Relaxed structures from a DFT study of the etch step *RuCl3 + *Cl → RuCl4(g) (the Ru is an adatom, and takes Cl from the terrace) on Ru(0001) with 4.0 Cl per nm² on its terrace

They can include metastable forms and reference structures, such as a clean host or a free molecule. Learned potentials proposed many of the starting structures, and made any amorphous part.

A slab (Cl7Ru65), relaxed in r2SCAN+rVV10 with the first 32 atoms held:
72
Lattice="10.788 0 0 -5.394 9.3427 0 0 0 22.5" pbc="T T F"
Ru 0 1.557 6
Ru 2.697 1.557 6
Ru 5.394 1.557 6
Ru 8.091 1.557 6
Ru -1.348 3.893 6
Ru 1.349 3.893 6
Ru 4.046 3.893 6
Ru 6.743 3.893 6
Ru -2.697 6.229 6
Ru 0 6.229 6
Ru 2.697 6.229 6
Ru 5.394 6.229 6
Ru -4.045 8.564 6
Ru -1.348 8.564 6
Ru 1.349 8.564 6
Ru 4.046 8.564 6
Ru 1.349 0.779 8.126
Ru 4.045 0.779 8.126
Ru 6.743 0.779 8.126
Ru 9.44 0.779 8.126
Ru 0 3.114 8.126
Ru 2.697 3.114 8.126
Ru 5.394 3.114 8.126
Ru 8.091 3.114 8.126
Ru -1.348 5.45 8.126
Ru 1.349 5.45 8.126
Ru 4.046 5.45 8.126
Ru 6.743 5.45 8.126
Ru -2.697 7.786 8.126
Ru 0 7.786 8.126
Ru 2.697 7.786 8.126
Ru 5.394 7.786 8.126
Ru 1.343 3.888 10.24
Ru 6.743 3.897 10.247
Ru -0.007 6.233 10.241
Ru 2.692 6.228 10.248
Ru 5.396 6.226 10.237
Ru -4.054 8.569 10.248
Ru -0.003 1.568 10.27
Ru 2.696 1.562 10.252
Ru 5.384 1.555 10.255
Ru 8.097 1.558 10.251
Ru -1.343 3.897 10.267
Ru 4.032 3.896 10.261
Ru -2.689 6.223 10.267
Ru -1.345 8.568 10.251
Ru 1.344 8.558 10.267
Ru 4.047 8.574 10.25
Ru 1.365 0.771 12.286
Ru 4.009 0.766 12.299
Ru 6.727 0.802 12.278
Ru 9.435 0.753 12.303
Ru -0.034 3.128 12.321
Ru 2.697 3.127 12.324
Ru 5.402 3.103 12.277
Ru 8.05 3.105 12.293
Ru -1.353 5.417 12.318
Ru 1.355 5.459 12.285
Ru 4.086 5.465 12.305
Ru 6.727 5.462 12.287
Ru -2.694 7.816 12.277
Ru -0.002 7.786 12.329
Ru 2.726 7.827 12.315
Ru 5.394 7.757 12.284
Cl 6.69 2.414 14.244
Cl -2.739 9.334 14.238
Cl 5.487 6.14 14.27
Cl 3.446 8.992 14.364
Cl -0.559 4.32 14.467
Ru 1.432 5.533 14.554
Cl 2.677 3.522 14.719
Cl 0.19 7.537 14.728

A slab (Cl7Ru65), relaxed in r2SCAN+rVV10 with the first 32 atoms held:
72
Lattice="10.788 0 0 -5.394 9.3427 0 0 0 22.5" pbc="T T F"
Ru 0 1.557 6
Ru 2.697 1.557 6
Ru 5.394 1.557 6
Ru 8.091 1.557 6
Ru -1.348 3.893 6
Ru 1.349 3.893 6
Ru 4.046 3.893 6
Ru 6.743 3.893 6
Ru -2.697 6.229 6
Ru 0 6.229 6
Ru 2.697 6.229 6
Ru 5.394 6.229 6
Ru -4.045 8.564 6
Ru -1.348 8.564 6
Ru 1.349 8.564 6
Ru 4.046 8.564 6
Ru 1.349 0.779 8.126
Ru 4.045 0.779 8.126
Ru 6.743 0.779 8.126
Ru 9.44 0.779 8.126
Ru 0 3.114 8.126
Ru 2.697 3.114 8.126
Ru 5.394 3.114 8.126
Ru 8.091 3.114 8.126
Ru -1.348 5.45 8.126
Ru 1.349 5.45 8.126
Ru 4.046 5.45 8.126
Ru 6.743 5.45 8.126
Ru -2.697 7.786 8.126
Ru 0 7.786 8.126
Ru 2.697 7.786 8.126
Ru 5.394 7.786 8.126
Ru 0 1.568 10.244
Ru -1.348 3.893 10.229
Ru 1.357 3.893 10.246
Ru -0.001 6.235 10.235
Ru -4.045 8.56 10.248
Ru -1.355 8.577 10.235
Ru 2.708 1.557 10.256
Ru 5.392 1.557 10.273
Ru 8.076 1.552 10.258
Ru 4.044 3.906 10.276
Ru 6.742 3.887 10.25
Ru -2.703 6.236 10.254
Ru 2.697 6.218 10.285
Ru 5.382 6.231 10.267
Ru 1.362 8.558 10.267
Ru 4.042 8.551 10.256
Ru 1.325 0.775 12.271
Ru 4.048 0.758 12.303
Ru 6.746 0.782 12.291
Ru 9.455 0.762 12.277
Ru 2.684 3.11 12.315
Ru 5.422 3.132 12.307
Ru 8.109 3.112 12.298
Ru -0.027 3.156 12.288
Ru -1.35 5.414 12.287
Ru 1.26 5.431 12.328
Ru 6.722 5.45 12.279
Ru -2.68 7.798 12.291
Ru -0.044 7.815 12.286
Ru 5.415 7.829 12.301
Ru 4.118 5.427 12.398
Ru 2.689 7.832 12.357
Cl 0.07 0.031 14.234
Cl -1.393 3.886 14.245
Cl 5.575 4.664 14.259
Ru 2.279 5.871 14.325
Cl -1.417 8.567 14.252
Cl 2.479 3.474 14.629
Cl 2.287 8.201 14.642
Cl 1.282 5.744 16.375

A slab (Cl7Ru65, net moment 1.2 μB), relaxed in r2SCAN+rVV10 with the first 32 atoms held:
72
Lattice="10.788 0 0 -5.394 9.3427 0 0 0 22.5" pbc="T T F"
Ru 0 1.557 6
Ru 2.697 1.557 6
Ru 5.394 1.557 6
Ru 8.091 1.557 6
Ru -1.348 3.893 6
Ru 1.349 3.893 6
Ru 4.046 3.893 6
Ru 6.743 3.893 6
Ru -2.697 6.229 6
Ru 0 6.229 6
Ru 2.697 6.229 6
Ru 5.394 6.229 6
Ru -4.045 8.564 6
Ru -1.348 8.564 6
Ru 1.349 8.564 6
Ru 4.046 8.564 6
Ru 1.349 0.779 8.126
Ru 4.045 0.779 8.126
Ru 6.743 0.779 8.126
Ru 9.44 0.779 8.126
Ru 0 3.114 8.126
Ru 2.697 3.114 8.126
Ru 5.394 3.114 8.126
Ru 8.091 3.114 8.126
Ru -1.348 5.45 8.126
Ru 1.349 5.45 8.126
Ru 4.046 5.45 8.126
Ru 6.743 5.45 8.126
Ru -2.697 7.786 8.126
Ru 0 7.786 8.126
Ru 2.697 7.786 8.126
Ru 5.394 7.786 8.126
Ru 1.343 3.884 10.237
Ru 6.742 3.898 10.247
Ru -0.011 6.236 10.238
Ru 2.695 6.23 10.248
Ru 5.395 6.227 10.239
Ru -4.054 8.569 10.249
Ru -0.003 1.569 10.271
Ru 2.696 1.563 10.252
Ru 5.383 1.555 10.254
Ru 8.097 1.559 10.251
Ru -1.343 3.897 10.266
Ru 4.032 3.897 10.261
Ru -2.69 6.224 10.268
Ru -1.345 8.568 10.25
Ru 1.345 8.557 10.268
Ru 4.045 8.573 10.252
Ru 1.366 0.773 12.287
Ru 4.011 0.767 12.297
Ru 6.726 0.803 12.278
Ru 9.434 0.753 12.301
Ru -0.031 3.13 12.32
Ru 2.697 3.127 12.324
Ru 5.401 3.104 12.277
Ru 8.052 3.106 12.292
Ru -1.351 5.418 12.317
Ru 1.35 5.455 12.274
Ru 4.086 5.467 12.31
Ru 6.727 5.462 12.287
Ru -2.693 7.817 12.278
Ru -0.002 7.788 12.329
Ru 2.727 7.824 12.325
Ru 5.394 7.758 12.286
Cl 6.689 2.407 14.243
Cl -2.738 9.337 14.238
Cl 5.506 6.138 14.273
Cl 3.472 9.001 14.366
Cl -0.573 4.322 14.466
Ru 1.463 5.56 14.544
Cl 2.697 3.536 14.714
Cl 0.211 7.562 14.725

A slab (Cl3Ru64), relaxed in r2SCAN+rVV10 with the first 32 atoms held:
67
Lattice="10.788 0 0 -5.394 9.3427 0 0 0 22.5" pbc="T T F"
Ru 0 1.557 6
Ru 2.697 1.557 6
Ru 5.394 1.557 6
Ru 8.091 1.557 6
Ru -1.348 3.893 6
Ru 1.349 3.893 6
Ru 4.046 3.893 6
Ru 6.743 3.893 6
Ru -2.697 6.229 6
Ru 0 6.229 6
Ru 2.697 6.229 6
Ru 5.394 6.229 6
Ru -4.045 8.564 6
Ru -1.348 8.564 6
Ru 1.349 8.564 6
Ru 4.046 8.564 6
Ru 1.349 0.779 8.126
Ru 4.045 0.779 8.126
Ru 6.743 0.779 8.126
Ru 9.44 0.779 8.126
Ru 0 3.114 8.126
Ru 2.697 3.114 8.126
Ru 5.394 3.114 8.126
Ru 8.091 3.114 8.126
Ru -1.348 5.45 8.126
Ru 1.349 5.45 8.126
Ru 4.046 5.45 8.126
Ru 6.743 5.45 8.126
Ru -2.697 7.786 8.126
Ru 0 7.786 8.126
Ru 2.697 7.786 8.126
Ru 5.394 7.786 8.126
Ru 6.736 3.895 10.235
Ru -4.056 8.565 10.247
Ru 1.339 8.558 10.249
Ru 0 1.567 10.264
Ru 2.692 1.561 10.251
Ru 5.385 1.565 10.276
Ru 8.096 1.562 10.256
Ru -1.339 3.89 10.257
Ru 1.343 3.892 10.261
Ru 4.041 3.89 10.257
Ru -2.703 6.227 10.261
Ru -0.002 6.233 10.254
Ru 2.697 6.224 10.255
Ru 5.392 6.237 10.254
Ru -1.343 8.562 10.252
Ru 4.052 8.564 10.254
Ru 1.358 0.784 12.312
Ru 4.019 0.771 12.305
Ru 6.755 0.752 12.289
Ru 9.426 0.774 12.307
Ru 0.01 3.142 12.299
Ru 5.393 3.137 12.32
Ru 8.091 3.141 12.31
Ru 2.682 3.153 12.296
Ru 1.34 5.437 12.3
Ru 6.726 5.444 12.32
Ru -1.308 5.459 12.287
Ru 4.018 5.46 12.288
Ru -0.004 7.742 12.295
Ru -2.694 7.798 12.309
Ru 2.699 7.786 12.316
Ru 5.387 7.756 12.293
Cl 2.697 0.007 14.244
Cl 8.088 0.015 14.244
Cl 6.757 3.878 14.246

A slab (Cl7Ru65), relaxed in r2SCAN+rVV10 with the first 32 atoms held:
72
Lattice="10.788 0 0 -5.394 9.3427 0 0 0 22.5" pbc="T T F"
Ru 0 1.557 6
Ru 2.697 1.557 6
Ru 5.394 1.557 6
Ru 8.091 1.557 6
Ru -1.348 3.893 6
Ru 1.349 3.893 6
Ru 4.046 3.893 6
Ru 6.743 3.893 6
Ru -2.697 6.229 6
Ru 0 6.229 6
Ru 2.697 6.229 6
Ru 5.394 6.229 6
Ru -4.045 8.564 6
Ru -1.348 8.564 6
Ru 1.349 8.564 6
Ru 4.046 8.564 6
Ru 1.349 0.779 8.126
Ru 4.045 0.779 8.126
Ru 6.743 0.779 8.126
Ru 9.44 0.779 8.126
Ru 0 3.114 8.126
Ru 2.697 3.114 8.126
Ru 5.394 3.114 8.126
Ru 8.091 3.114 8.126
Ru -1.348 5.45 8.126
Ru 1.349 5.45 8.126
Ru 4.046 5.45 8.126
Ru 6.743 5.45 8.126
Ru -2.697 7.786 8.126
Ru 0 7.786 8.126
Ru 2.697 7.786 8.126
Ru 5.394 7.786 8.126
Ru 2.689 1.549 10.241
Ru 8.094 1.56 10.249
Ru 1.343 3.896 10.235
Ru 4.049 3.904 10.241
Ru 6.737 3.895 10.249
Ru -1.353 8.567 10.249
Ru 1.348 8.56 10.249
Ru 0.001 1.562 10.276
Ru 5.39 1.559 10.257
Ru -1.356 3.884 10.261
Ru -2.716 6.239 10.253
Ru 0.004 6.239 10.26
Ru 2.693 6.226 10.276
Ru 5.386 6.243 10.262
Ru -4.062 8.564 10.262
Ru 4.055 8.559 10.257
Ru 1.34 0.77 12.334
Ru 4.079 0.795 12.298
Ru 6.771 0.762 12.286
Ru 9.426 0.763 12.298
Ru 0 3.14 12.304
Ru 2.693 3.117 12.279
Ru 5.397 3.077 12.298
Ru 8.067 3.14 12.297
Ru 1.327 5.437 12.304
Ru 6.742 5.438 12.301
Ru -1.372 5.464 12.26
Ru 4.049 5.462 12.334
Ru -2.687 7.792 12.301
Ru -0.034 7.793 12.296
Ru 2.704 7.805 12.298
Ru 5.4 7.782 12.298
Cl 8.089 0.001 14.245
Cl 7.719 4.43 14.313
Cl -1.326 7.444 14.312
Cl 4.7 1.958 14.472
Cl 0.593 4.329 14.47
Ru 2.645 3.145 14.584
Cl 1.477 1.07 14.729
Cl 3.858 5.194 14.729

A slab (Cl7Ru65), relaxed in r2SCAN+rVV10 with the first 32 atoms held:
72
Lattice="10.788 0 0 -5.394 9.3427 0 0 0 22.5" pbc="T T F"
Ru 0 1.557 6
Ru 2.697 1.557 6
Ru 5.394 1.557 6
Ru 8.091 1.557 6
Ru -1.348 3.893 6
Ru 1.349 3.893 6
Ru 4.046 3.893 6
Ru 6.743 3.893 6
Ru -2.697 6.229 6
Ru 0 6.229 6
Ru 2.697 6.229 6
Ru 5.394 6.229 6
Ru -4.045 8.564 6
Ru -1.348 8.564 6
Ru 1.349 8.564 6
Ru 4.046 8.564 6
Ru 1.349 0.779 8.126
Ru 4.045 0.779 8.126
Ru 6.743 0.779 8.126
Ru 9.44 0.779 8.126
Ru 0 3.114 8.126
Ru 2.697 3.114 8.126
Ru 5.394 3.114 8.126
Ru 8.091 3.114 8.126
Ru -1.348 5.45 8.126
Ru 1.349 5.45 8.126
Ru 4.046 5.45 8.126
Ru 6.743 5.45 8.126
Ru -2.697 7.786 8.126
Ru 0 7.786 8.126
Ru 2.697 7.786 8.126
Ru 5.394 7.786 8.126
Ru 0 1.561 10.248
Ru 8.086 1.555 10.25
Ru 1.353 3.885 10.242
Ru -2.699 6.232 10.249
Ru -0.008 6.239 10.24
Ru 2.697 6.23 10.235
Ru 2.709 1.557 10.26
Ru 5.381 1.552 10.257
Ru -1.35 3.893 10.257
Ru 4.04 3.898 10.277
Ru 6.734 3.897 10.25
Ru 5.396 6.221 10.262
Ru -4.031 8.575 10.252
Ru -1.348 8.579 10.262
Ru 1.347 8.562 10.277
Ru 4.035 8.575 10.256
Ru 1.336 0.781 12.297
Ru 4.034 0.775 12.296
Ru 6.73 0.798 12.3
Ru 9.463 0.783 12.293
Ru -0.037 3.13 12.299
Ru 2.701 3.103 12.334
Ru 5.402 3.1 12.298
Ru 8.057 3.097 12.287
Ru -1.359 5.413 12.296
Ru 1.348 5.45 12.282
Ru 4.042 5.476 12.306
Ru 6.763 5.479 12.301
Ru -2.7 7.768 12.306
Ru -0.008 7.795 12.334
Ru 2.71 7.774 12.302
Ru 5.404 7.814 12.258
Cl 6.746 2.335 14.247
Cl -0.02 0.277 14.278
Cl -3.524 6.68 14.339
Cl -0.634 4.25 14.479
Cl 3.458 6.643 14.473
Ru 1.413 5.452 14.586
Cl 2.584 3.378 14.73
Cl 0.203 7.503 14.724
